Relaxed structures from a DFT study of SiBrI2 adsorbed on Si-terminated Mo3Si(110)

They can include metastable forms and reference structures, such as a clean host or a free molecule. Learned potentials proposed many of the starting structures, and made any amorphous part.

A slab (BrI2Mo48Si25), relaxed in rev-vdW-DF2 with the first 32 atoms held:
76
Lattice="11.9807 0 0 -3.9936 11.2955 0 0 0 22.5" pbc="T T F"
Si 5.99 0 6
Si 9.984 1.412 6
Si 1.997 2.824 6
Si 5.99 4.236 6
Si -1.997 5.648 6
Si 1.997 7.06 6
Si 5.99 8.472 6
Si -1.997 9.884 6
Mo 0.499 0.706 6.865
Mo 3.494 0.706 6.865
Mo -0.499 3.53 6.865
Mo 8.486 3.53 6.865
Mo 4.493 6.354 6.865
Mo 7.488 6.354 6.865
Mo 0.499 9.178 6.865
Mo 3.494 9.178 6.865
Mo 7.987 0.706 7.729
Mo 5.99 2.118 7.729
Mo 3.994 3.53 7.729
Mo 1.997 4.942 7.729
Mo 0 6.354 7.729
Mo -1.997 7.766 7.729
Mo 7.987 9.178 7.729
Mo 5.99 10.589 7.729
Mo 1.498 2.118 8.594
Mo 10.483 2.118 8.594
Mo 6.489 4.942 8.594
Mo 9.485 4.942 8.594
Mo 2.496 7.766 8.594
Mo 5.491 7.766 8.594
Mo -1.498 10.589 8.594
Mo 1.498 10.589 8.594
Si 0.001 0.018 9.442
Si 3.997 1.411 9.447
Si 8.001 2.844 9.436
Si -0.001 4.221 9.436
Si 4.011 5.655 9.442
Si 7.974 7.053 9.436
Si 0.005 8.479 9.425
Si 3.992 9.886 9.447
Mo 9.405 0.643 10.329
Mo 6.55 0.791 10.28
Mo 5.458 3.434 10.329
Mo 2.585 3.595 10.323
Mo 1.441 6.263 10.316
Mo -1.435 6.442 10.316
Mo -2.562 9.094 10.316
Mo 6.521 9.283 10.323
Mo 1.995 9.162 11.143
Mo -0.014 10.582 11.143
Mo 1.999 0.71 11.164
Mo 0.006 2.129 11.16
Mo 9.997 3.548 11.157
Mo 8 4.96 11.157
Mo 5.999 6.363 11.16
Mo 3.997 7.769 11.164
Mo 0.463 4.885 12.114
Mo 3.57 5.023 12.092
Mo 8.445 7.713 12.114
Mo -0.453 7.83 12.097
Mo 7.54 10.687 12.092
Mo 4.416 1.993 12.216
Mo 7.559 2.218 12.189
Mo 4.401 10.475 12.216
Si 6.022 0.045 12.579
Si 9.941 1.359 12.69
Si 2.043 2.909 12.693
Si 5.955 4.178 12.69
Si -1.949 5.714 12.693
Si 1.96 6.995 12.687
Si 6.056 8.543 12.693
Si -2.045 9.827 12.687
Si 7.271 1.812 14.605
I 4.651 1.714 15.158
I 4.06 10.604 15.158
Br 8.107 2.995 16.347

A slab (BrI2Mo48Si25), relaxed in rev-vdW-DF2 with the first 32 atoms held:
76
Lattice="11.9807 0 0 -3.9936 11.2955 0 0 0 22.5" pbc="T T F"
Si 5.99 0 6
Si 9.984 1.412 6
Si 1.997 2.824 6
Si 5.99 4.236 6
Si -1.997 5.648 6
Si 1.997 7.06 6
Si 5.99 8.472 6
Si -1.997 9.884 6
Mo 0.499 0.706 6.865
Mo 3.494 0.706 6.865
Mo -0.499 3.53 6.865
Mo 8.486 3.53 6.865
Mo 4.493 6.354 6.865
Mo 7.488 6.354 6.865
Mo 0.499 9.178 6.865
Mo 3.494 9.178 6.865
Mo 7.987 0.706 7.729
Mo 5.99 2.118 7.729
Mo 3.994 3.53 7.729
Mo 1.997 4.942 7.729
Mo 0 6.354 7.729
Mo -1.997 7.766 7.729
Mo 7.987 9.178 7.729
Mo 5.99 10.589 7.729
Mo 1.498 2.118 8.594
Mo 10.483 2.118 8.594
Mo 6.489 4.942 8.594
Mo 9.485 4.942 8.594
Mo 2.496 7.766 8.594
Mo 5.491 7.766 8.594
Mo -1.498 10.589 8.594
Mo 1.498 10.589 8.594
Si 0.013 0.007 9.436
Si 3.977 1.404 9.443
Si 7.988 2.838 9.435
Si -0.016 4.215 9.433
Si 3.991 5.648 9.448
Si 7.986 7.041 9.442
Si 0.001 8.47 9.448
Si 3.988 9.878 9.424
Mo 9.422 0.617 10.317
Mo 6.545 0.796 10.316
Mo 5.401 3.465 10.325
Mo 2.528 3.624 10.327
Mo 1.437 6.268 10.275
Mo -1.419 6.42 10.332
Mo -2.528 9.072 10.325
Mo 6.557 9.261 10.315
Mo 4.011 7.775 11.137
Mo 1.999 9.193 11.145
Mo 1.989 0.697 11.162
Mo -0.012 2.101 11.159
Mo 9.97 3.51 11.154
Mo 7.977 4.928 11.16
Mo 5.989 6.351 11.165
Mo -0.004 10.585 11.168
Mo 4.417 2.037 12.096
Mo 7.524 2.176 12.114
Mo 8.438 7.671 12.098
Mo 4.447 10.525 12.098
Mo 7.53 10.643 12.114
Mo 0.423 4.849 12.18
Mo 3.567 5.065 12.214
Mo -0.409 7.866 12.22
Si 1.976 7.017 12.568
Si 6.028 0.066 12.687
Si 9.937 1.347 12.694
Si 2.032 2.888 12.693
Si 5.939 4.151 12.697
Si -1.965 5.691 12.689
Si 6.038 8.529 12.687
Si -2.059 9.81 12.695
Si 0.612 5.37 14.574
Br -0.087 7.656 15.026
I 3.251 5.45 15.156
I -0.385 4.142 16.505

A slab (BrI2Mo48Si25), relaxed in rev-vdW-DF2 with the first 32 atoms held:
76
Lattice="11.9807 0 0 -3.9936 11.2955 0 0 0 22.5" pbc="T T F"
Si 5.99 0 6
Si 9.984 1.412 6
Si 1.997 2.824 6
Si 5.99 4.236 6
Si -1.997 5.648 6
Si 1.997 7.06 6
Si 5.99 8.472 6
Si -1.997 9.884 6
Mo 0.499 0.706 6.865
Mo 3.494 0.706 6.865
Mo -0.499 3.53 6.865
Mo 8.486 3.53 6.865
Mo 4.493 6.354 6.865
Mo 7.488 6.354 6.865
Mo 0.499 9.178 6.865
Mo 3.494 9.178 6.865
Mo 7.987 0.706 7.729
Mo 5.99 2.118 7.729
Mo 3.994 3.53 7.729
Mo 1.997 4.942 7.729
Mo 0 6.354 7.729
Mo -1.997 7.766 7.729
Mo 7.987 9.178 7.729
Mo 5.99 10.589 7.729
Mo 1.498 2.118 8.594
Mo 10.483 2.118 8.594
Mo 6.489 4.942 8.594
Mo 9.485 4.942 8.594
Mo 2.496 7.766 8.594
Mo 5.491 7.766 8.594
Mo -1.498 10.589 8.594
Mo 1.498 10.589 8.594
Si 0.013 0.005 9.435
Si 3.977 1.405 9.442
Si 7.989 2.839 9.436
Si -0.015 4.214 9.433
Si 3.992 5.648 9.448
Si 7.986 7.041 9.443
Si 0.001 8.47 9.448
Si 3.99 9.877 9.424
Mo 9.422 0.617 10.317
Mo 6.546 0.797 10.315
Mo 5.403 3.464 10.325
Mo 2.532 3.626 10.332
Mo 1.437 6.268 10.274
Mo -1.419 6.416 10.327
Mo -2.527 9.071 10.325
Mo 6.556 9.26 10.316
Mo 4.008 7.773 11.145
Mo 2 9.197 11.137
Mo 1.987 0.692 11.16
Mo -0.013 2.099 11.154
Mo 9.973 3.513 11.159
Mo 7.982 4.931 11.162
Mo 5.987 6.348 11.168
Mo -0.003 10.587 11.165
Mo 4.42 2.04 12.098
Mo 7.524 2.175 12.114
Mo 8.436 7.667 12.096
Mo 4.448 10.525 12.098
Mo 7.531 10.643 12.114
Mo 0.438 4.839 12.179
Mo 3.558 5.06 12.221
Mo -0.407 7.875 12.214
Si 1.963 7.026 12.568
Si 6.029 0.064 12.687
Si 9.938 1.346 12.694
Si 2.028 2.868 12.688
Si 5.942 4.153 12.695
Si -1.948 5.702 12.693
Si 6.04 8.529 12.687
Si -2.06 9.807 12.697
Si 0.863 5.189 14.573
Br 3.25 5.29 15.029
I 0.061 7.703 15.158
I 0.031 3.84 16.503

A slab (BrI2Mo48Si25), relaxed in rev-vdW-DF2 with the first 32 atoms held:
76
Lattice="11.9807 0 0 -3.9936 11.2955 0 0 0 22.5" pbc="T T F"
Si 5.99 0 6
Si 9.984 1.412 6
Si 1.997 2.824 6
Si 5.99 4.236 6
Si -1.997 5.648 6
Si 1.997 7.06 6
Si 5.99 8.472 6
Si -1.997 9.884 6
Mo 0.499 0.706 6.865
Mo 3.494 0.706 6.865
Mo -0.499 3.53 6.865
Mo 8.486 3.53 6.865
Mo 4.493 6.354 6.865
Mo 7.488 6.354 6.865
Mo 0.499 9.178 6.865
Mo 3.494 9.178 6.865
Mo 7.987 0.706 7.729
Mo 5.99 2.118 7.729
Mo 3.994 3.53 7.729
Mo 1.997 4.942 7.729
Mo 0 6.354 7.729
Mo -1.997 7.766 7.729
Mo 7.987 9.178 7.729
Mo 5.99 10.589 7.729
Mo 1.498 2.118 8.594
Mo 10.483 2.118 8.594
Mo 6.489 4.942 8.594
Mo 9.485 4.942 8.594
Mo 2.496 7.766 8.594
Mo 5.491 7.766 8.594
Mo -1.498 10.589 8.594
Mo 1.498 10.589 8.594
Si 0.017 0.008 9.443
Si 3.98 1.405 9.436
Si 7.992 2.83 9.424
Si -0.001 4.237 9.448
Si 3.995 5.666 9.442
Si 7.989 7.06 9.448
Si 0.016 8.493 9.434
Si 3.993 9.87 9.434
Mo 9.43 0.616 10.316
Mo 6.552 0.795 10.317
Mo 5.424 3.447 10.315
Mo 2.528 3.635 10.325
Mo 1.419 6.288 10.332
Mo -1.437 6.44 10.275
Mo -2.528 9.083 10.327
Mo 6.58 9.243 10.325
Mo 9.982 3.514 11.145
Mo 7.97 4.933 11.138
Mo 2.005 0.715 11.162
Mo 0.004 2.123 11.168
Mo 5.991 6.357 11.165
Mo 4.003 7.779 11.16
Mo 2.011 9.197 11.154
Mo 0.012 10.607 11.159
Mo 4.451 2.065 12.114
Mo 7.534 2.182 12.098
Mo 3.543 5.037 12.098
Mo 4.457 10.531 12.114
Mo 7.564 10.671 12.096
Mo 0.41 4.842 12.22
Mo 8.414 7.643 12.214
Mo -0.423 7.859 12.18
Si -1.975 5.691 12.568
Si 6.038 0.066 12.694
Si 9.947 1.347 12.687
Si 2.059 2.898 12.695
Si 5.943 4.179 12.687
Si 1.966 7.017 12.688
Si 6.042 8.556 12.697
Si -2.032 9.82 12.693
Si -0.612 7.34 14.574
Br 0.087 5.056 15.029
I 8.73 7.26 15.156
I 0.385 8.572 16.503
